Relaxed structures: P-3m1 MgBr2(0001) on Cm ScAl3N4(010) [wurtzite (11-20)]

9 cells of MgBr2(0001) on 2 of ScAl3N4(010), with [2-1-10] along [001]; the film is strained by +1.8% and −2.5% in the plane and +0.7% along its normal. The learned potential PET-MAD placed the film on the substrate, for up to three pairs of terminations. DFT then relaxed up to 6 Å on each side of the interface, with the rest of the substrate held and the rest of the film rigid, and the same atoms of each slab alone.

The interface (72 Al, 54 Br, 27 Mg, 96 N and 24 Sc atoms), relaxed in r2SCAN+rVV10:
273
Lattice="-11.1839 0 0 -5.5923 -10.1111 0 0 0 50.4" pbc="T T F"
Sc -8.468 -5.122 6.95
Sc -2.876 -5.122 6.95
N -6.631 -0.705 7.031
N -1.039 -0.705 7.031
N -12.135 -5.64 7.234
N -6.543 -5.64 7.234
N -13.919 -8.177 7.317
N -8.327 -8.177 7.317
N -8.405 -3.184 7.312
N -2.813 -3.184 7.312
Al -13.763 -9.981 7.401
Al -8.171 -9.981 7.401
Al -12.369 -2.451 7.435
Al -6.777 -2.451 7.435
Al -12.293 -7.402 7.528
Al -6.701 -7.402 7.528
N -9.457 -5.697 8.645
N -3.865 -5.697 8.645
Sc -11.158 -0.051 8.627
Sc -5.566 -0.051 8.627
Al -11.202 -5.015 8.724
Al -5.61 -5.015 8.724
N -11.178 -8.078 8.822
N -5.586 -8.078 8.822
Al -14.947 -7.564 8.772
Al -9.355 -7.564 8.772
N -11.183 -3.051 8.779
N -5.591 -3.051 8.779
Al -9.316 -2.51 8.767
Al -3.724 -2.51 8.767
N -9.179 -0.597 8.765
N -3.587 -0.597 8.765
Sc -8.412 -5.071 10.303
Sc -2.82 -5.071 10.303
N -6.603 -0.631 10.303
N -1.012 -0.631 10.303
Al -13.936 -10.076 10.371
Al -8.344 -10.076 10.371
N -13.956 -8.103 10.376
N -8.364 -8.103 10.376
Al -12.09 -7.496 10.413
Al -6.498 -7.496 10.413
N -12.001 -5.588 10.368
N -6.409 -5.588 10.368
N -8.4 -2.994 10.391
N -2.808 -2.994 10.391
Al -12.14 -2.508 10.397
Al -6.548 -2.508 10.397
N -11.182 -8.033 11.957
N -5.59 -8.033 11.957
Al -14.914 -7.567 11.957
Al -9.322 -7.567 11.957
N -9.426 -5.697 11.957
N -3.834 -5.697 11.957
Al -11.147 -5.003 11.957
Al -5.555 -5.003 11.957
N -11.145 -3.044 11.957
N -5.553 -3.044 11.957
Al -9.278 -2.43 11.957
Al -3.686 -2.43 11.957
N -9.187 -0.528 11.957
N -3.595 -0.528 11.957
Sc -11.183 -0.002 11.957
Sc -5.591 -0.002 11.957
Al -13.943 -10.059 13.558
Al -8.351 -10.059 13.558
N -13.941 -8.099 13.558
N -8.349 -8.099 13.558
Al -12.074 -7.486 13.558
Al -6.482 -7.486 13.558
N -11.983 -5.584 13.558
N -6.391 -5.584 13.558
Sc -13.979 -5.057 13.558
Sc -8.387 -5.057 13.558
N -8.386 -2.977 13.558
N -2.794 -2.977 13.558
Al -12.117 -2.511 13.558
Al -6.525 -2.511 13.558
N -6.63 -0.641 13.558
N -1.038 -0.641 13.558
N -11.182 -8.033 15.159
N -5.59 -8.033 15.159
Al -14.914 -7.567 15.159
Al -9.322 -7.567 15.159
N -9.426 -5.697 15.159
N -3.834 -5.697 15.159
Al -11.147 -5.003 15.159
Al -5.555 -5.003 15.159
N -11.145 -3.044 15.159
N -5.553 -3.044 15.159
Al -9.278 -2.43 15.159
Al -3.686 -2.43 15.159
N -9.187 -0.528 15.159
N -3.595 -0.528 15.159
Sc -11.183 -0.002 15.159
Sc -5.591 -0.002 15.159
Al -13.943 -10.059 16.759
Al -8.351 -10.059 16.759
N -13.941 -8.099 16.759
N -8.349 -8.099 16.759
Al -12.074 -7.486 16.759
Al -6.482 -7.486 16.759
N -11.983 -5.584 16.759
N -6.391 -5.584 16.759
Sc -13.979 -5.057 16.759
Sc -8.387 -5.057 16.759
N -8.386 -2.977 16.759
N -2.794 -2.977 16.759
Al -12.117 -2.511 16.759
Al -6.525 -2.511 16.759
N -6.63 -0.641 16.759
N -1.038 -0.641 16.759
N -11.182 -8.033 18.36
N -5.59 -8.033 18.36
Al -14.914 -7.567 18.36
Al -9.322 -7.567 18.36
N -9.426 -5.697 18.36
N -3.834 -5.697 18.36
Al -11.147 -5.003 18.36
Al -5.555 -5.003 18.36
N -11.145 -3.044 18.36
N -5.553 -3.044 18.36
Al -9.278 -2.43 18.36
Al -3.686 -2.43 18.36
N -9.187 -0.528 18.36
N -3.595 -0.528 18.36
Sc -11.183 -0.002 18.36
Sc -5.591 -0.002 18.36
Al -12.082 -7.503 19.947
Al -6.49 -7.502 19.946
N -8.379 -3.004 19.929
N -2.788 -3.003 19.93
Al -12.122 -2.498 19.945
Al -6.53 -2.5 19.947
Al -13.941 -10.06 19.962
Al -8.35 -10.06 19.963
N -13.952 -8.092 19.952
N -8.36 -8.092 19.953
N -11.989 -5.595 19.955
N -6.396 -5.594 19.957
Sc -13.985 -5.081 19.992
Sc -8.393 -5.082 19.99
N -6.611 -0.624 19.996
N -1.02 -0.623 19.997
N -11.207 -8.068 21.521
N -5.613 -8.065 21.519
Al -14.951 -7.573 21.52
Al -9.362 -7.572 21.52
Al -11.156 -5.017 21.546
Al -5.562 -5.016 21.549
N -11.165 -3.046 21.53
N -5.575 -3.045 21.535
Al -9.291 -2.453 21.484
Al -3.702 -2.454 21.487
N -9.195 -0.551 21.534
N -3.609 -0.551 21.535
N -9.419 -5.692 21.633
N -3.825 -5.694 21.635
Sc -11.196 -0.031 21.668
Sc -5.611 -0.034 21.669
N -13.99 -8.123 23.128
N -8.4 -8.117 23.127
Al -12.125 -7.58 23.141
Al -6.538 -7.577 23.134
N -11.998 -5.669 23.145
N -6.402 -5.666 23.148
N -2.805 -3.055 23.082
N -8.396 -3.047 23.085
Al -12.173 -2.52 23.141
Al -14.008 -10.081 23.189
Al -8.417 -10.075 23.184
Al -6.575 -2.519 23.155
Sc -13.968 -5.129 23.312
Sc -8.373 -5.119 23.306
N -6.686 -0.661 23.303
N -1.1 -0.662 23.286
Al -9.535 -2.352 24.355
Al -3.925 -2.356 24.367
Al -15.187 -7.54 24.465
Al -9.583 -7.522 24.473
Al -5.398 -4.952 24.525
Al -10.993 -4.944 24.517
N -11.208 -8.252 24.592
N -5.635 -8.262 24.584
N -5.539 -3.151 24.597
N -11.148 -3.146 24.587
N -9.407 -0.589 24.631
N -3.782 -0.593 24.643
N -9.452 -5.774 24.91
N -3.863 -5.798 24.919
Sc -5.688 -0.067 24.999
Sc -0.14 -0.075 24.996
Br -1.4 -0.561 27.827
Br -12.645 -7.299 27.904
Br -8.896 -7.348 27.912
Br -5.169 -7.305 27.947
Br -10.759 -3.933 27.946
Br -7.057 -3.934 27.9
Br -3.304 -3.914 27.87
Br -5.227 -0.565 27.909
Br -8.891 -0.555 27.972
Mg -10.782 -8.392 29.425
Mg -7.029 -8.407 29.428
Mg -12.634 -5.066 29.4
Mg -8.9 -5.086 29.39
Mg -5.178 -5.061 29.382
Mg -10.743 -1.709 29.449
Mg -3.299 -1.746 29.366
Mg -14.491 -8.407 29.457
Mg -7.076 -1.721 29.471
Br -16.375 -9.574 30.935
Br -12.617 -9.556 30.943
Br -8.9 -9.62 30.856
Br -14.495 -6.157 30.932
Br -10.766 -6.196 30.931
Br -7.043 -6.185 30.928
Br -12.638 -2.806 30.911
Br -5.169 -2.821 30.903
Br -8.907 -2.853 30.962
Br -12.632 -7.387 34.153
Br -8.904 -7.387 34.153
Br -5.176 -7.387 34.153
Br -10.768 -4.016 34.153
Br -7.04 -4.016 34.153
Br -3.312 -4.016 34.153
Br -8.904 -0.646 34.153
Br -5.176 -0.646 34.153
Br -1.448 -0.646 34.153
Mg -14.495 -8.512 35.657
Mg -10.767 -8.512 35.657
Mg -7.039 -8.512 35.657
Mg -12.631 -5.142 35.657
Mg -8.903 -5.142 35.657
Mg -5.175 -5.142 35.657
Mg -10.767 -1.771 35.657
Mg -7.039 -1.771 35.657
Mg -3.311 -1.771 35.657
Br -16.359 -9.639 37.16
Br -12.631 -9.639 37.16
Br -8.903 -9.639 37.16
Br -14.495 -6.269 37.16
Br -10.767 -6.269 37.16
Br -7.039 -6.269 37.16
Br -12.63 -2.898 37.16
Br -8.902 -2.898 37.16
Br -5.175 -2.898 37.16
Br -12.637 -7.426 40.461
Br -8.909 -7.426 40.461
Br -5.181 -7.426 40.461
Br -10.773 -4.056 40.461
Br -7.045 -4.056 40.461
Br -3.317 -4.056 40.461
Br -8.909 -0.686 40.461
Br -5.181 -0.686 40.461
Br -1.453 -0.686 40.461
Mg -14.502 -8.555 41.965
Mg -10.774 -8.555 41.965
Mg -7.046 -8.555 41.965
Mg -12.638 -5.184 41.965
Mg -8.91 -5.184 41.965
Mg -5.182 -5.184 41.965
Mg -10.774 -1.814 41.965
Mg -7.046 -1.814 41.965
Mg -3.318 -1.814 41.965
Br -16.364 -9.685 43.476
Br -12.636 -9.685 43.476
Br -8.908 -9.685 43.476
Br -14.5 -6.314 43.476
Br -10.772 -6.314 43.476
Br -7.044 -6.314 43.476
Br -12.636 -2.944 43.476
Br -8.908 -2.944 43.476
Br -5.18 -2.944 43.476

The strained slab of P-3m1 MgBr2(0001) alone (54 Br and 27 Mg atoms), relaxed in r2SCAN+rVV10:
81
Lattice="-11.1839 0 0 -5.5923 -10.1111 0 0 0 28.8" pbc="T T F"
Br -12.623 -7.304 6.616
Br -8.896 -7.304 6.616
Br -5.168 -7.304 6.615
Br -10.76 -3.935 6.614
Br -7.03 -3.934 6.616
Br -3.303 -3.934 6.616
Br -8.895 -0.564 6.616
Br -5.168 -0.564 6.616
Br -1.438 -0.563 6.615
Mg -14.488 -8.432 8.125
Mg -10.761 -8.433 8.126
Mg -7.033 -8.433 8.125
Mg -12.624 -5.061 8.127
Mg -8.897 -5.062 8.126
Mg -5.168 -5.062 8.126
Mg -10.76 -1.693 8.126
Mg -7.033 -1.692 8.127
Mg -3.304 -1.691 8.126
Br -16.351 -9.568 9.627
Br -12.623 -9.566 9.628
Br -8.895 -9.566 9.629
Br -14.486 -6.196 9.628
Br -10.758 -6.196 9.628
Br -7.031 -6.196 9.627
Br -12.622 -2.826 9.628
Br -8.894 -2.826 9.629
Br -5.166 -2.825 9.627
Br -12.63 -7.414 12.863
Br -8.902 -7.414 12.863
Br -5.174 -7.414 12.863
Br -10.766 -4.043 12.863
Br -7.038 -4.043 12.863
Br -3.31 -4.043 12.863
Br -8.902 -0.673 12.863
Br -5.174 -0.673 12.863
Br -1.446 -0.673 12.863
Mg -14.493 -8.539 14.367
Mg -10.765 -8.539 14.367
Mg -7.037 -8.539 14.367
Mg -12.629 -5.168 14.367
Mg -8.901 -5.168 14.367
Mg -5.173 -5.168 14.367
Mg -10.765 -1.798 14.367
Mg -7.037 -1.798 14.367
Mg -3.309 -1.798 14.367
Br -16.357 -9.666 15.87
Br -12.629 -9.666 15.87
Br -8.901 -9.666 15.87
Br -14.492 -6.296 15.87
Br -10.764 -6.296 15.87
Br -7.037 -6.296 15.87
Br -12.628 -2.925 15.87
Br -8.9 -2.925 15.87
Br -5.172 -2.925 15.87
Br -12.635 -7.453 19.172
Br -8.907 -7.453 19.172
Br -5.179 -7.453 19.172
Br -10.771 -4.083 19.172
Br -7.043 -4.083 19.172
Br -3.315 -4.083 19.172
Br -8.907 -0.713 19.172
Br -5.178 -0.713 19.172
Br -1.451 -0.713 19.172
Mg -14.5 -8.581 20.675
Mg -10.772 -8.581 20.675
Mg -7.044 -8.581 20.675
Mg -12.636 -5.211 20.675
Mg -8.908 -5.211 20.675
Mg -5.18 -5.211 20.675
Mg -10.772 -1.841 20.675
Mg -7.044 -1.841 20.675
Mg -3.316 -1.841 20.675
Br -16.362 -9.711 22.186
Br -12.634 -9.711 22.186
Br -8.906 -9.711 22.186
Br -14.498 -6.341 22.186
Br -10.77 -6.341 22.186
Br -7.042 -6.341 22.186
Br -12.634 -2.971 22.186
Br -8.906 -2.971 22.186
Br -5.178 -2.971 22.186
